Relaxed crystal structures

HfV2O7 (C2), relaxed in r2SCAN:
{"group": "C2", "cell": {"a": 7.376, "b": 8.267, "c": 4.976, "beta": 103.42}, "sites": [["Hf", "2a", 0, 0.347, 0], ["V", "4c", 0.1958, 0.9841, 0.4109], ["O", "2b", 0, 0.8932, 0.5], ["O", "4c", 0.3612, 0.0094, 0.706], ["O", "4c", 0.1297, 0.1646, 0.2608], ["O", "4c", 0.2791, 0.8671, 0.1885]]}

HfAs2O7 (P-1), relaxed in r2SCAN:
{"group": "P-1", "cell": {"a": 7.015, "b": 8.722, "c": 5.531, "alpha": 91.66, "beta": 91.78, "gamma": 70.5}, "sites": [["Hf", "2i", 0.3058, 0.2738, 0.237], ["As", "2i", 0.6202, 0.1624, 0.7559], ["As", "2i", 0.9655, 0.3099, 0.7133], ["O", "2i", 0.3718, 0.0291, 0.2735], ["O", "2i", 0.8709, 0.1482, 0.7107], ["O", "2i", 0.4778, 0.2801, 0.5414], ["O", "2i", 0.56, 0.2386, 0.0331], ["O", "2i", 0.0466, 0.3147, 0.4356], ["O", "2i", 0.1539, 0.2582, 0.9169], ["O", "2i", 0.2236, 0.5233, 0.2095]]}

HfMoO5 (C2/c), relaxed in r2SCAN:
{"group": "C2/c", "cell": {"a": 8.199, "b": 8.123, "c": 7.776, "beta": 118.97}, "sites": [["Hf", "4b", 0, 0.5, 0], ["Mo", "4e", 0, 0.1154, 0.25], ["O", "4e", 0, 0.5494, 0.25], ["O", "8f", 0.2032, -0.0062, 0.345], ["O", "8f", -0.0119, 0.2448, 0.0617]]}

HfV2O7 (P21), relaxed in r2SCAN:
{"group": "P2_1", "cell": {"a": 4.957, "b": 10.952, "c": 5.542, "beta": 98.63}, "sites": [["Hf", "2a", 0.8714, 0.349, 0.8737], ["V", "2a", 0.3108, 0.4314, 0.4537], ["V", "2a", 0.6028, 0.6262, 0.1321], ["O", "2a", 0.4668, 0.57, 0.3878], ["O", "2a", 0.0947, 0.451, 0.6593], ["O", "2a", 0.1352, 0.3735, 0.1928], ["O", "2a", 0.5663, 0.337, 0.5695], ["O", "2a", 0.666, 0.5041, 0.9618], ["O", "2a", 0.8978, 0.7025, 0.2173], ["O", "2a", 0.3674, 0.7212, -0.021]]}

ZrAs2O7 (P21), relaxed in r2SCAN:
{"group": "P2_1", "cell": {"a": 4.934, "b": 10.783, "c": 5.456, "beta": 97.7}, "sites": [["Zr", "2a", 0.8861, 0.349, 0.8694], ["As", "2a", 0.3223, 0.4282, 0.45], ["As", "2a", 0.594, 0.6242, 0.1331], ["O", "2a", 0.4659, 0.5721, 0.3987], ["O", "2a", 0.1042, 0.4591, 0.6499], ["O", "2a", 0.1602, 0.373, 0.1844], ["O", "2a", 0.5827, 0.3374, 0.561], ["O", "2a", 0.6644, 0.4995, 0.9729], ["O", "2a", 0.8775, 0.7023, 0.2372], ["O", "2a", 0.3498, 0.7131, 0.9825]]}

HfV2O7 (C2/c), relaxed in r2SCAN:
{"group": "C2/c", "cell": {"a": 7.384, "b": 9.751, "c": 9.454, "beta": 98.03}, "sites": [["Hf", "4e", 0, 0.3264, 0.25], ["V", "8f", 0.2085, 0.0301, 0.4354], ["O", "4a", 0, 0, 0], ["O", "8f", 0.136, 0.4297, 0.4233], ["O", "8f", 0.1706, 0.1636, 0.3218], ["O", "8f", 0.2167, 0.392, 0.1486]]}

HfAs2O7 (Cc), relaxed in r2SCAN:
{"group": "Cc", "cell": {"a": 6.863, "b": 9.026, "c": 9.609, "beta": 99.84}, "sites": [["Hf", "4a", 0, 0.3239, 0], ["As", "4a", 0.2122, 0.004, 0.2071], ["As", "4a", 0.7752, -0.0254, 0.3111], ["O", "4a", 0.023, 0.9465, 0.2898], ["O", "4a", 0.3916, 0.028, 0.3451], ["O", "4a", 0.1448, 0.1555, 0.1124], ["O", "4a", 0.268, 0.8665, 0.1066], ["O", "4a", 0.645, 0.9709, 0.1479], ["O", "4a", 0.7724, 0.8206, 0.4069], ["O", "4a", 0.7497, 0.1332, 0.3965]]}

ZrAs2O7 (P-1), relaxed in r2SCAN:
{"group": "P-1", "cell": {"a": 7.053, "b": 8.751, "c": 5.581, "alpha": 91.59, "beta": 91.68, "gamma": 70.86}, "sites": [["Zr", "2i", 0.3069, 0.2739, 0.237], ["As", "2i", 0.6212, 0.1627, 0.7547], ["As", "2i", 0.9659, 0.3094, 0.7151], ["O", "2i", 0.3726, 0.0281, 0.2708], ["O", "2i", 0.871, 0.148, 0.7127], ["O", "2i", 0.4831, 0.2775, 0.5383], ["O", "2i", 0.5578, 0.2411, 0.0274], ["O", "2i", 0.0505, 0.3125, 0.4414], ["O", "2i", 0.1501, 0.26, 0.9203], ["O", "2i", 0.2226, 0.5247, 0.213]]}
